Relaxed structures from a DFT study of these cases:
- a 2-atom Mo cluster on monolayer 1T-SnS2
- a single Mo adatom on monolayer 1T-SnS2
- a 3-atom Mo cluster on monolayer 1T-SnS2
- a 4-atom Mo cluster on monolayer 1T-SnS2
- a 5-atom Mo cluster on monolayer 1T-SnS2
- a 6-atom Mo cluster on monolayer 1T-SnS2

They can include metastable forms and reference structures, such as a clean host or a free molecule. Learned potentials proposed many of the starting structures, and made any amorphous part.

A slab (Mo3S32Sn16, net moment 0.5 μB), relaxed in r2SCAN+rVV10:
51
Lattice="14.6212 0 0 7.3106 12.6623 0 0 0 21.4" pbc="T T F"
S 16.548 11.54 1.717
S 11.012 2.18 1.924
S 7.286 2.272 1.871
S 10.87 8.382 1.914
S 14.615 8.375 1.915
S 12.636 11.559 1.851
S 14.664 2.113 2.036
S 9.107 5.289 1.997
S 12.809 5.265 1.969
S 7.307 8.427 2.034
S 20.166 11.571 2.012
S 3.657 2.118 2.104
S 5.464 5.279 2.101
S 16.483 5.267 2.052
S 18.308 8.438 2.065
S 9.147 11.63 2.067
Sn 7.322 -0.001 2.787
Sn 11.004 0.054 3.308
Sn 12.694 9.389 3.279
Sn 10.961 6.295 3.435
Sn 16.42 9.465 3.372
Sn 0.021 0.022 3.522
Sn 9.157 3.213 3.451
Sn 12.816 3.174 3.459
Sn 7.302 6.329 3.538
Sn 14.622 6.303 3.459
Sn 5.544 9.479 3.502
Sn 9.13 9.501 3.494
Sn 3.658 0.01 3.578
Sn 1.838 3.168 3.554
Sn 5.483 3.172 3.599
Sn 3.647 6.319 3.57
S 12.805 1.062 4.922
S 11.009 4.255 4.928
S 9.159 7.387 4.942
S 12.761 7.356 4.875
S 11.013 10.484 4.92
S 1.804 1.057 5.031
S 7.351 4.245 5.002
S 14.609 4.232 4.965
S 5.475 7.417 5.017
S 16.419 7.393 4.955
S 14.477 10.278 4.987
S 7.313 10.557 4.991
S 18.154 10.691 4.99
S 9.384 1.21 5.082
S 3.632 4.253 5.051
S 5.439 1.099 5.176
Mo 14.801 12.51 5.471
Mo 16.972 11.889 6.739
Mo 15.322 10.685 7.18

A slab (Mo3S32Sn16, net moment 0.5 μB), relaxed in r2SCAN+rVV10:
51
Lattice="14.6212 0 0 7.3106 12.6623 0 0 0 21.4" pbc="T T F"
S 12.784 11.725 1.714
S 10.846 8.329 1.854
S 14.746 8.338 1.874
S 7.213 8.389 1.916
S 9.077 11.633 1.919
S 16.532 11.611 1.92
S 10.99 2.147 2.034
S 7.311 2.183 2.007
S 5.468 5.28 2.03
S 18.273 8.408 1.996
S 20.104 11.626 1.969
S 3.667 2.138 2.066
S 14.631 2.144 2.053
S 9.163 5.273 2.066
S 12.802 5.275 2.105
S 16.442 5.257 2.1
Sn 12.797 9.509 2.79
Sn 7.375 0.006 3.301
Sn 8.995 9.464 3.286
Sn 16.5 9.49 3.447
Sn 20.071 9.511 3.437
Sn 10.924 12.652 3.379
Sn 10.983 0.015 3.456
Sn 14.597 0.015 3.462
Sn 5.498 3.228 3.497
Sn 9.167 3.173 3.52
Sn 7.31 6.322 3.493
Sn 18.27 6.324 3.536
Sn 12.802 3.174 3.554
Sn 16.435 3.165 3.571
Sn 10.976 6.329 3.58
Sn 14.627 6.328 3.599
S 9.15 1.062 4.918
S 5.494 7.403 4.942
S 9.103 7.457 4.923
S 7.267 10.539 4.879
S 18.327 10.573 4.926
S 5.545 0.881 4.989
S 1.817 1.028 4.959
S 12.796 1.04 4.965
S 3.679 4.199 5.016
S 7.315 4.219 4.988
S 10.955 4.2 5.03
S 16.49 7.409 5
S 10.655 10.564 4.998
S 14.637 4.187 5.051
S 14.879 10.687 5.078
S 12.811 7.324 5.175
Mo 12.753 9.731 5.475
Mo 13.31 11.922 6.734
Mo 11.444 11.101 7.187

A slab (Mo3S32Sn16), relaxed in r2SCAN+rVV10:
51
Lattice="14.6212 0 0 7.3106 12.6623 0 0 0 21.4" pbc="T T F"
S 19.865 11.697 0.547
S 18.474 8.34 1.716
S 16.216 11.702 1.673
S 7.521 8.395 1.916
S 7.265 2.173 2.01
S 14.579 2.211 2.026
S 11.015 2.279 1.956
S 9.216 11.541 1.963
S 12.765 11.618 2.044
S 3.617 2.139 2.054
S 5.53 5.249 2.06
S 9.186 5.249 2.122
S 16.358 5.262 2.084
S 11.008 8.399 2.111
S 14.542 8.379 2.061
Sn 20.219 9.939 2.184
S 12.877 5.248 2.262
Sn 18.448 12.53 2.48
Sn 0.075 0.05 3.181
Sn 16.25 9.726 3.203
Sn 3.615 6.133 3.377
Sn 3.661 0.015 3.497
Sn 7.282 0.095 3.485
Sn 5.486 3.147 3.539
Sn 7.371 6.304 3.537
Sn 9.188 9.458 3.53
Sn 9.13 3.087 3.579
Sn 16.425 3.141 3.573
Sn 11.024 6.283 3.626
Sn 12.769 9.513 3.559
Sn 12.777 3.08 3.72
Sn 14.676 6.373 3.768
Mo 18.414 8.639 4.331
Mo 20.029 11.408 4.521
S 9.122 0.982 4.849
S 1.741 0.969 4.897
S 14.6 10.627 4.912
S 5.427 1.065 4.991
S 3.645 4.193 5.002
S 7.3 4.205 5.015
S 9.172 7.368 5.022
S 10.955 10.586 5.008
S 10.93 4.178 5.089
S 14.66 4.152 5.124
S 12.779 7.441 5.114
S 12.59 0.999 5.246
S 5.642 7.293 5.232
S 16.444 7.497 5.269
S 7.409 10.413 5.308
S 18.205 10.513 5.849
Mo 5.522 9.384 6.149

A slab (Mo3S32Sn16), relaxed in r2SCAN+rVV10:
51
Lattice="14.6212 0 0 7.3106 12.6623 0 0 0 21.4" pbc="T T F"
S 12.901 5.21 1.735
S 9.002 5.397 1.801
S 11.057 1.95 1.898
S 14.628 8.475 1.913
S 10.935 8.593 1.909
S 7.229 2.088 2.023
S 16.497 5.217 2.016
S 18.277 8.405 2.024
S 16.445 11.59 2.004
S 12.786 11.727 1.987
S 3.673 2.12 2.092
S 14.698 2.082 2.079
S 5.454 5.256 2.061
S 7.343 8.439 2.1
S 9.133 11.65 2.096
S 20.132 11.582 2.083
Sn 10.966 6.312 2.998
Sn 12.771 3.087 3.333
Sn 14.622 6.32 3.257
Sn 12.799 9.623 3.325
Sn 9.127 3.129 3.398
Sn 7.34 0.012 3.503
Sn 7.3 6.295 3.491
Sn 18.279 6.338 3.523
Sn 9.136 9.55 3.534
Sn 16.455 9.492 3.45
Sn 18.269 12.635 3.497
Sn 3.657 0.033 3.558
Sn 1.87 3.14 3.555
Sn 5.497 3.173 3.572
Sn 5.479 9.482 3.553
Sn 21.914 12.643 3.594
S 12.737 7.304 4.717
S 11.17 4.482 4.906
S 9.223 7.308 4.944
S 16.352 7.358 4.881
S 14.581 10.517 4.902
S 9.143 0.915 4.992
S 5.496 1.043 5.011
S 12.766 1.044 4.979
S 3.631 4.233 5.021
S 7.239 4.303 5.036
S 14.454 4.323 4.99
S 5.486 7.361 4.994
S 11.003 10.534 4.957
S 18.24 10.527 4.972
S 1.82 1.056 5.05
S 7.349 10.542 5.052
Mo 12.652 5.635 6.328
Mo 10.215 5.901 6.778
Mo 11.563 6.83 8.08

A slab (Mo3S32Sn16), relaxed in r2SCAN+rVV10:
51
Lattice="14.6212 0 0 7.3106 12.6623 0 0 0 21.4" pbc="T T F"
S 14.649 2.021 1.843
S 12.779 5.399 1.807
S 10.928 1.992 1.879
S 16.483 5.348 1.918
S 3.742 2.033 1.971
S 7.219 2.042 1.974
S 5.496 5.283 2.013
S 9.117 5.331 1.97
S 14.635 8.496 2.026
S 16.421 11.582 2.044
S 7.345 8.454 2.068
S 10.955 8.475 2.07
S 18.261 8.46 2.052
S 9.171 11.597 2.074
S 12.781 11.62 2.069
S 20.092 11.658 2.075
Sn 12.783 3.179 3.045
Sn 1.913 3.134 3.297
Sn 14.655 6.38 3.319
Sn 9.043 3.118 3.355
Sn 10.953 6.342 3.392
Sn 0.03 0.001 3.488
Sn 5.48 3.178 3.486
Sn 3.672 6.341 3.479
Sn 7.305 6.336 3.499
Sn 16.461 9.495 3.547
Sn 14.607 12.647 3.529
Sn 18.216 12.631 3.487
Sn 5.489 9.501 3.55
Sn 9.133 9.496 3.57
Sn 12.795 9.551 3.561
Sn 10.976 12.655 3.55
S 11.11 4.203 4.83
S 14.444 4.225 4.783
S 12.834 1.191 4.926
S 3.66 4.229 4.92
S 7.281 4.226 4.945
S 16.429 7.347 4.936
S 9.143 1.032 4.958
S 1.799 1.088 4.969
S 5.477 1.073 4.987
S 12.826 7.14 5.037
S 5.487 7.348 4.987
S 9.165 7.341 4.969
S 7.334 10.597 5.016
S 10.931 10.581 5.05
S 14.668 10.573 5.035
S 18.255 10.592 5.014
Mo 12.773 4.837 6.407
Mo 13.709 2.682 6.748
Mo 12.301 3.35 8.185

A slab (Mo3S32Sn16), relaxed in r2SCAN+rVV10:
51
Lattice="14.6212 0 0 7.3106 12.6623 0 0 0 21.4" pbc="T T F"
S 18.195 8.366 1.803
S 20.176 11.668 1.845
S 7.418 8.46 1.886
S 16.366 11.616 1.901
S 7.307 2.123 2.011
S 10.985 2.224 1.972
S 5.446 5.236 1.97
S 9.241 5.227 1.977
S 11.005 8.428 2.043
S 14.558 8.418 2.015
S 12.775 11.588 2.048
S 3.617 2.13 2.075
S 14.624 2.138 2.082
S 16.421 5.248 2.074
S 12.789 5.261 2.066
S 9.095 11.579 2.083
Sn 5.475 9.483 3.05
Sn 10.948 0.086 3.295
Sn 16.391 9.506 3.3
Sn 3.652 6.317 3.392
Sn 7.402 6.271 3.363
Sn 7.292 0.013 3.469
Sn 14.602 0.022 3.502
Sn 5.481 3.162 3.501
Sn 9.133 3.157 3.485
Sn 10.988 6.324 3.529
Sn 9.193 9.456 3.494
Sn 12.787 9.511 3.539
Sn 3.643 0.001 3.557
Sn 1.829 3.158 3.582
Sn 12.799 3.174 3.555
Sn 14.576 6.308 3.553
S 5.427 7.523 4.825
S 18.366 10.409 4.78
S 9.131 1.053 4.915
S 7.332 4.201 4.947
S 7.158 10.506 4.93
S 14.657 10.56 4.924
S 12.783 1.015 4.978
S 1.78 1.05 5.027
S 5.513 1.073 4.986
S 10.948 4.207 4.987
S 3.676 4.274 4.973
S 9.163 7.389 4.963
S 12.766 7.42 5.024
S 16.635 7.532 5.022
S 10.954 10.514 5.016
S 14.623 4.183 5.052
Mo 18.662 8.642 6.416
Mo 20.05 10.528 6.752
Mo 5.524 8.97 8.195

A slab (Mo3S32Sn16), relaxed in r2SCAN+rVV10:
51
Lattice="14.6212 0 0 7.3106 12.6623 0 0 0 21.4" pbc="T T F"
S 12.909 5.213 1.698
S 8.996 5.386 1.785
S 11.043 1.937 1.884
S 14.617 8.486 1.902
S 10.938 8.61 1.904
S 16.505 5.204 2.001
S 18.286 8.412 2.02
S 16.434 11.588 2.01
S 12.784 11.73 2.001
S 3.672 2.122 2.107
S 7.25 2.101 2.064
S 14.702 2.082 2.074
S 5.451 5.245 2.064
S 7.338 8.447 2.1
S 20.133 11.569 2.081
S 9.13 11.652 2.102
Sn 10.97 6.306 2.96
Sn 14.624 6.316 3.226
Sn 12.757 3.087 3.31
Sn 12.798 9.622 3.329
Sn 16.452 9.491 3.446
Sn 7.34 0.015 3.525
Sn 9.151 3.137 3.452
Sn 3.657 6.335 3.515
Sn 7.305 6.285 3.484
Sn 5.478 9.481 3.546
Sn 9.134 9.551 3.532
Sn 18.265 12.638 3.497
Sn 3.654 0.035 3.571
Sn 1.861 3.144 3.563
Sn 5.499 3.172 3.595
Sn 21.908 12.646 3.593
S 12.752 7.306 4.701
S 11.199 4.514 4.922
S 9.216 7.311 4.939
S 16.352 7.357 4.865
S 14.576 10.503 4.909
S 9.141 0.898 5.017
S 5.491 1.04 5.032
S 12.768 1.039 4.977
S 3.618 4.237 5.026
S 14.474 4.331 4.97
S 5.482 7.373 4.982
S 7.335 10.534 5.044
S 11.002 10.526 4.962
S 18.248 10.515 4.965
S 1.814 1.06 5.057
S 7.228 4.307 5.06
Mo 12.689 5.653 6.312
Mo 10.196 5.901 6.739
Mo 11.556 6.874 8.007

A slab (Mo3S32Sn16), relaxed in r2SCAN+rVV10:
51
Lattice="14.6212 0 0 7.3106 12.6623 0 0 0 21.4" pbc="T T F"
S 18.162 8.375 1.697
S 20.27 11.676 1.79
S 5.524 5.256 1.899
S 7.471 8.382 1.904
S 16.262 11.627 1.888
S 3.625 2.116 2.016
S 7.301 2.133 2.011
S 9.25 5.223 1.999
S 16.357 5.263 1.997
S 10.989 2.165 2.067
S 14.611 2.152 2.062
S 12.795 5.255 2.105
S 11.008 8.426 2.102
S 14.556 8.386 2.076
S 9.129 11.58 2.101
S 12.746 11.6 2.082
Sn 20.077 9.504 2.961
Sn 18.261 6.336 3.22
Sn 7.418 6.264 3.324
Sn 16.399 9.568 3.314
Sn 5.476 3.166 3.445
Sn 3.644 0.013 3.544
Sn 7.296 0.022 3.499
Sn 10.936 0.001 3.46
Sn 14.585 0.029 3.487
Sn 9.136 3.132 3.525
Sn 1.831 3.163 3.512
Sn 9.187 9.473 3.534
Sn 12.792 3.148 3.594
Sn 10.997 6.315 3.569
Sn 14.585 6.312 3.56
Sn 12.791 9.525 3.595
S 5.432 7.461 4.698
S 3.678 4.321 4.861
S 7.29 4.286 4.906
S 18.414 10.198 4.931
S 7.21 10.524 4.941
S 1.818 1.065 4.981
S 5.465 1.099 4.964
S 8.997 1.134 5.02
S 10.948 4.222 5.031
S 14.656 4.247 5.024
S 9.097 7.367 4.961
S 16.617 7.457 4.97
S 10.938 10.541 5.045
S 14.618 10.583 4.981
S 12.913 1.087 5.062
S 12.804 7.395 5.056
Mo 18.653 8.333 6.31
Mo 20.127 10.366 6.74
Mo 5.679 8.69 7.993

A slab (Mo3S32Sn16, net moment 0.5 μB), relaxed in PBEsol:
51
Lattice="14.5828 0 0 7.2914 12.629 0 0 0 21.3437" pbc="T T F"
S 16.52 11.485 1.741
S 7.264 2.272 1.835
S 12.578 11.542 1.814
S 10.99 2.176 1.897
S 12.78 5.257 1.945
S 10.823 8.359 1.872
S 14.604 8.37 1.905
S 14.632 2.1 2.04
S 16.446 5.243 2.043
S 9.092 5.302 1.951
S 7.271 8.413 2.009
S 20.109 11.554 2.007
S 3.65 2.097 2.1
S 5.448 5.257 2.077
S 18.254 8.403 2.052
S 9.113 11.603 2.053
Sn 7.293 0.001 2.773
Sn 12.645 9.367 3.234
Sn 10.976 0.064 3.299
Sn 9.132 3.224 3.397
Sn 10.935 6.287 3.412
Sn 16.396 9.419 3.388
Sn 0.013 0.018 3.537
Sn 12.785 3.172 3.452
Sn 7.284 6.319 3.514
Sn 14.586 6.286 3.453
Sn 5.525 9.449 3.512
Sn 9.095 9.475 3.474
Sn 3.638 0 3.566
Sn 1.84 3.157 3.566
Sn 5.482 3.171 3.591
Sn 3.645 6.293 3.566
S 12.751 1.071 4.935
S 10.967 4.241 4.908
S 9.14 7.376 4.927
S 12.727 7.358 4.864
S 10.984 10.45 4.908
S 1.81 1.043 5.048
S 9.309 1.188 5.03
S 7.362 4.245 4.985
S 14.566 4.223 4.974
S 5.466 7.373 5.023
S 16.384 7.362 4.964
S 14.453 10.203 4.999
S 7.304 10.528 5.005
S 18.073 10.678 5.009
S 3.633 4.24 5.061
S 5.454 1.125 5.211
Mo 14.718 12.444 5.455
Mo 16.857 11.908 6.66
Mo 15.175 10.73 7.18

A slab (Mo3S32Sn16, net moment 0.5 μB), relaxed in rev-vdW-DF2:
51
Lattice="14.7316 0 0 7.3658 12.7579 0 0 0 21.5616" pbc="T T F"
S 7.34 2.296 1.845
S 16.688 11.606 1.755
S 12.706 11.66 1.818
S 11.108 2.195 1.924
S 10.928 8.44 1.889
S 14.757 8.45 1.915
S 12.913 5.307 1.969
S 9.182 5.354 1.976
S 7.349 8.498 2.039
S 20.313 11.677 2.037
S 3.68 2.118 2.126
S 14.781 2.121 2.073
S 5.506 5.314 2.105
S 16.616 5.293 2.068
S 18.444 8.482 2.068
S 9.197 11.717 2.081
Sn 7.364 0.004 2.781
Sn 12.772 9.461 3.241
Sn 11.088 0.066 3.34
Sn 9.223 3.257 3.43
Sn 11.046 6.348 3.443
Sn 16.57 9.512 3.404
Sn 12.916 3.204 3.494
Sn 14.738 6.347 3.485
Sn 5.586 9.543 3.544
Sn 9.189 9.572 3.516
Sn 0.012 0.019 3.582
Sn 1.859 3.19 3.608
Sn 5.54 3.205 3.634
Sn 3.683 6.354 3.604
Sn 7.358 6.383 3.559
Sn 11.034 12.756 3.596
S 12.856 7.433 4.896
S 11.104 10.557 4.948
S 12.885 1.084 4.992
S 7.442 4.296 5.042
S 11.081 4.288 4.957
S 14.715 4.27 5.025
S 16.552 7.44 5.003
S 9.238 7.453 4.977
S 14.604 10.316 5.031
S 1.83 1.052 5.102
S 9.391 1.2 5.093
S 3.663 4.289 5.116
S 5.518 7.449 5.075
S 7.38 10.637 5.059
S 18.241 10.79 5.071
S 5.521 1.134 5.288
Mo 14.858 12.575 5.494
Mo 17.007 12.021 6.733
Mo 15.292 10.856 7.242

A slab (Mo3S32Sn16), relaxed in PBEsol:
51
Lattice="14.5828 0 0 7.2914 12.629 0 0 0 21.3437" pbc="T T F"
S 18.194 8.248 1.611
S 20.198 11.682 1.61
S 16.177 11.694 1.704
S 7.511 8.293 1.848
S 7.254 2.174 2.011
S 10.99 2.251 2.039
S 5.495 5.269 2.001
S 14.484 8.303 2.043
S 9.122 11.551 2.011
S 12.682 11.575 2.017
S 3.584 2.144 2.06
S 14.537 2.181 2.132
S 9.218 5.216 2.059
S 16.314 5.262 2.131
S 11.025 8.355 2.066
S 12.809 5.232 2.219
Sn 5.481 9.465 2.788
Sn 16.362 9.551 3.147
Sn 18.145 12.627 3.151
Sn 7.249 0.025 3.417
Sn 7.385 6.255 3.424
Sn 18.222 6.368 3.371
Sn 9.209 9.424 3.434
Sn 21.822 12.608 3.381
Sn 3.62 0.014 3.521
Sn 9.094 3.126 3.547
Sn 5.445 3.173 3.518
Sn 1.823 3.156 3.62
Sn 10.986 6.286 3.623
Sn 12.775 9.506 3.552
Sn 12.754 3.14 3.711
Sn 14.59 6.326 3.709
S 18.439 10.387 4.647
S 5.436 7.543 4.819
S 7.122 10.468 4.826
S 9.055 1.027 4.906
S 14.582 10.586 4.903
S 12.731 0.796 5.041
S 1.757 0.991 4.983
S 5.455 1.063 4.963
S 7.29 4.247 4.992
S 3.668 4.301 4.978
S 9.097 7.376 4.979
S 16.621 7.532 5.035
S 10.903 10.507 4.999
S 10.893 4.181 5.11
S 12.761 7.419 5.111
S 14.611 4.194 5.161
Mo 18.677 8.758 6.313
Mo 19.967 11.002 6.328
Mo 20.025 9.487 7.921

A slab (Mo3S32Sn16), relaxed in rev-vdW-DF2:
51
Lattice="14.7316 0 0 7.3658 12.7579 0 0 0 21.5616" pbc="T T F"
S 18.328 8.386 1.659
S 20.444 11.777 1.69
S 16.331 11.743 1.79
S 7.572 8.416 1.877
S 7.338 2.17 2.022
S 11.086 2.251 2.038
S 5.55 5.304 1.959
S 9.332 5.256 2.024
S 3.63 2.149 2.066
S 14.714 2.189 2.12
S 16.48 5.311 2.096
S 14.645 8.416 2.088
S 11.118 8.472 2.11
S 9.204 11.667 2.092
S 12.818 11.69 2.081
S 12.914 5.288 2.178
Sn 5.522 9.566 2.875
Sn 16.516 9.652 3.249
Sn 10.999 0.006 3.282
Sn 18.405 6.414 3.329
Sn 7.487 6.301 3.363
Sn 7.335 0.024 3.491
Sn 14.68 0.007 3.479
Sn 5.508 3.196 3.51
Sn 9.282 9.53 3.522
Sn 3.663 0.015 3.586
Sn 9.199 3.15 3.555
Sn 1.843 3.186 3.615
Sn 11.091 6.354 3.627
Sn 12.893 9.604 3.625
Sn 12.883 3.162 3.683
Sn 14.7 6.363 3.669
S 5.498 7.562 4.811
S 18.584 10.371 4.821
S 1.801 1.04 5.048
S 5.514 1.098 5.02
S 9.108 1.089 5.001
S 7.361 4.307 4.978
S 3.713 4.354 4.971
S 9.171 7.432 5.007
S 7.208 10.597 4.965
S 14.729 10.681 4.996
S 12.937 0.975 5.087
S 11.016 4.237 5.109
S 14.755 4.255 5.149
S 12.894 7.468 5.142
S 16.795 7.583 5.08
S 11.01 10.611 5.09
Mo 18.817 8.614 6.322
Mo 20.179 10.804 6.609
Mo 5.546 9.214 8.034

A slab (Mo4S32Sn16), relaxed in r2SCAN+rVV10:
52
Lattice="14.6212 0 0 7.3106 12.6623 0 0 0 21.4" pbc="T T F"
S 6.987 8.622 1.479
S 11.05 8.737 1.55
S 8.977 5.061 1.573
S 13.377 4.904 1.749
S 5.306 5.169 2.01
S 14.607 8.426 2.032
S 9.14 11.821 2.006
S 14.718 2.044 2.143
S 7.258 2.105 2.14
S 10.97 2.131 2.064
S 16.576 5.221 2.135
S 18.207 8.464 2.126
S 16.404 11.631 2.101
S 12.766 11.671 2.133
S 20.032 11.653 2.127
S 3.705 2.08 2.254
Sn 11.222 6.226 2.388
Sn 7.258 6.443 2.684
Sn 8.995 9.503 2.677
Sn 12.766 9.509 3.447
Sn 12.88 3.112 3.494
Sn 9.114 3.189 3.48
Sn 14.716 6.269 3.466
Sn 7.297 0.004 3.622
Sn 10.902 0.044 3.587
Sn 14.61 0.02 3.648
Sn 18.263 6.331 3.648
Sn 16.374 9.52 3.573
Sn 19.929 9.595 3.568
Sn 1.882 3.129 3.672
Sn 5.519 3.164 3.719
Sn 10.974 12.623 3.723
S 9.755 7.079 4.402
S 10.978 4.186 4.896
S 12.845 7.388 4.855
S 9.12 1.122 5.03
S 14.618 4.218 5.022
S 16.382 7.4 5.036
S 14.55 10.518 5.015
S 12.74 1.11 5.053
S 7.425 4.279 5.065
S 10.985 10.385 5.071
S 18.118 10.628 5.062
S 1.85 1.029 5.166
S 5.5 1.033 5.158
S 3.687 4.227 5.153
S 5.301 7.58 5.179
S 7.031 10.63 5.191
Mo 7.575 6.975 5.323
Mo 8.702 8.986 5.317
Mo 10.93 7.649 6.342
Mo 9.836 5.763 6.358

A slab (Mo4S32Sn16), relaxed in r2SCAN+rVV10:
52
Lattice="14.6212 0 0 7.3106 12.6623 0 0 0 21.4" pbc="T T F"
S 16.244 5.374 1.536
S 3.698 1.911 1.61
S 5.708 5.332 1.587
S 7.496 1.971 1.918
S 14.38 1.959 1.897
S 18.266 8.659 1.937
S 9.229 5.283 2.006
S 7.324 8.503 2.04
S 10.971 2.079 2.124
S 12.749 5.28 2.094
S 10.989 8.474 2.128
S 9.103 11.575 2.103
S 20.081 11.623 2.132
S 14.614 8.481 2.163
S 12.815 11.614 2.166
S 16.449 11.598 2.186
Sn 16.407 3.154 2.583
Sn 18.282 6.368 2.845
Sn 5.589 3.156 2.883
Sn 7.361 6.338 3.351
Sn 9.17 3.186 3.528
Sn 14.578 6.324 3.521
Sn 20.109 9.52 3.547
Sn 10.922 12.648 3.519
Sn 12.752 3.168 3.592
Sn 10.972 6.352 3.581
Sn 9.145 9.489 3.592
Sn 14.65 12.646 3.636
Sn 21.905 12.64 3.597
Sn 18.27 12.658 3.645
Sn 12.782 9.505 3.659
Sn 16.444 9.516 3.657
S 3.991 4.296 4.517
S 7.216 4.238 4.784
S 5.355 1.35 4.905
S 5.502 7.263 4.86
S 10.898 4.243 5.049
S 16.591 7.112 5.002
S 9.093 7.351 4.986
S 1.817 0.947 5.127
S 9.126 1.104 5.077
S 12.786 1.052 5.074
S 12.783 7.399 5.073
S 7.294 10.501 5.057
S 18.319 10.53 5.101
S 10.954 10.573 5.074
S 14.604 10.583 5.147
S 14.441 4.295 5.171
Mo 2.01 3.346 5.292
Mo 4.136 2.925 6.394
Mo 4.814 5.341 6.409
Mo 17.233 5.481 6.646

A slab (Mo4S32Sn16), relaxed in r2SCAN+rVV10:
52
Lattice="14.6212 0 0 7.3106 12.6623 0 0 0 21.4" pbc="T T F"
S 10.803 2.199 1.473
S 14.815 2.222 1.492
S 20.099 11.422 1.474
S 12.791 5.598 1.891
S 9.415 11.445 1.891
S 16.182 11.453 1.883
S 3.709 2.092 2.115
S 7.239 2.089 2.107
S 5.48 5.275 2.122
S 16.46 5.332 2.115
S 9.121 5.352 2.11
S 7.367 8.388 2.11
S 10.957 8.436 2.129
S 14.627 8.435 2.124
S 18.223 8.389 2.107
S 12.791 11.615 2.124
Sn 12.797 3.23 2.548
Sn 7.369 12.633 2.549
Sn 18.223 12.632 2.56
Sn 9.068 3.213 3.543
Sn 5.488 9.412 3.543
Sn 3.685 0.001 3.592
Sn 7.274 0.005 3.583
Sn 1.895 3.204 3.553
Sn 5.482 3.188 3.624
Sn 3.674 6.319 3.625
Sn 7.289 6.319 3.625
Sn 10.945 6.356 3.595
Sn 14.637 6.356 3.593
Sn 9.15 9.466 3.594
Sn 12.79 9.495 3.588
Sn 16.435 9.463 3.582
S 12.781 1.048 4.175
S 14.639 10.562 5.046
S 5.481 1.053 5.08
S 3.7 4.246 5.084
S 7.258 4.25 5.088
S 5.483 7.327 5.088
S 9.136 7.386 5.08
S 12.794 7.369 5.055
S 16.445 7.386 5.08
S 10.95 10.56 5.055
S 1.922 1.106 5.157
S 9.046 1.096 5.156
S 10.896 4.285 5.173
S 14.713 4.277 5.158
S 7.331 10.46 5.172
S 18.266 10.452 5.156
Mo 11.095 0.075 5.32
Mo 14.474 0.086 5.302
Mo 12.794 2.995 5.301
Mo 12.819 1.072 6.815

A slab (Mo4S32Sn16), relaxed in r2SCAN+rVV10:
52
Lattice="14.6212 0 0 7.3106 12.6623 0 0 0 21.4" pbc="T T F"
S 6.982 8.622 1.483
S 11.057 8.739 1.544
S 8.93 5.044 1.553
S 13.411 4.919 1.723
S 10.966 2.127 2.043
S 5.295 5.173 2.03
S 14.613 8.432 2.033
S 9.126 11.826 2.026
S 14.729 2.018 2.145
S 7.241 2.095 2.139
S 16.593 5.226 2.143
S 18.214 8.465 2.135
S 16.403 11.636 2.099
S 12.767 11.674 2.136
S 20.054 11.653 2.138
S 3.703 2.079 2.261
Sn 11.209 6.194 2.367
Sn 7.254 6.444 2.689
Sn 9.002 9.491 2.673
Sn 12.762 9.505 3.445
Sn 12.887 3.119 3.462
Sn 9.108 3.192 3.458
Sn 14.718 6.272 3.454
Sn 7.297 0.006 3.626
Sn 10.905 0.051 3.579
Sn 16.378 9.524 3.572
Sn 19.936 9.594 3.587
Sn 14.607 0.015 3.668
Sn 1.883 3.134 3.675
Sn 5.519 3.167 3.728
Sn 18.267 6.337 3.669
Sn 10.976 12.623 3.729
S 9.745 7.057 4.405
S 12.839 7.384 4.847
S 10.984 4.192 4.857
S 9.121 1.127 5.021
S 12.741 1.116 5.045
S 14.62 4.223 5.012
S 16.376 7.404 5.039
S 14.552 10.524 5.015
S 7.437 4.273 5.065
S 10.985 10.39 5.068
S 18.123 10.64 5.06
S 1.838 1.023 5.169
S 5.503 1.033 5.168
S 3.688 4.224 5.166
S 5.295 7.584 5.205
S 7.034 10.64 5.215
Mo 7.572 6.973 5.33
Mo 8.703 8.982 5.315
Mo 10.923 7.641 6.342
Mo 9.835 5.747 6.359

A slab (Mo4S32Sn16, net moment 2 μB), relaxed in r2SCAN+rVV10:
52
Lattice="14.6212 0 0 7.3106 12.6623 0 0 0 21.4" pbc="T T F"
S 3.698 1.898 1.591
S 5.694 5.383 1.551
S 16.278 5.41 1.578
S 14.348 1.951 1.878
S 18.256 8.639 1.941
S 7.472 1.99 1.952
S 9.231 5.271 2.007
S 7.347 8.516 2.007
S 10.96 2.086 2.143
S 12.757 5.295 2.101
S 11 8.461 2.13
S 9.129 11.564 2.091
S 20.076 11.618 2.133
S 14.631 8.464 2.183
S 12.825 11.614 2.184
S 16.449 11.609 2.191
Sn 16.391 3.129 2.563
Sn 3.694 6.367 2.847
Sn 5.543 3.184 2.877
Sn 7.366 6.357 3.32
Sn 14.584 6.303 3.537
Sn 5.512 9.511 3.541
Sn 10.918 12.644 3.529
Sn 10.963 -0.001 3.65
Sn 9.165 3.191 3.553
Sn 12.762 3.164 3.611
Sn 10.972 6.347 3.588
Sn 9.152 9.491 3.582
Sn 21.911 12.635 3.597
Sn 12.784 9.493 3.671
Sn 16.447 9.516 3.659
Sn 14.641 12.653 3.654
S 3.936 4.389 4.469
S 7.198 4.279 4.805
S 5.479 7.25 4.805
S 5.338 1.312 4.939
S 16.608 7.133 4.945
S 9.092 7.36 4.976
S 1.808 0.93 5.133
S 12.78 1.041 5.085
S 9.113 1.097 5.091
S 10.89 4.255 5.068
S 12.795 7.381 5.082
S 7.299 10.473 5.057
S 18.307 10.514 5.091
S 10.956 10.558 5.075
S 14.504 4.269 5.154
S 14.61 10.565 5.154
Mo 2.075 3.308 5.255
Mo 5.001 5.112 6.35
Mo 4.183 2.844 6.511
Mo 17.327 5.417 6.553
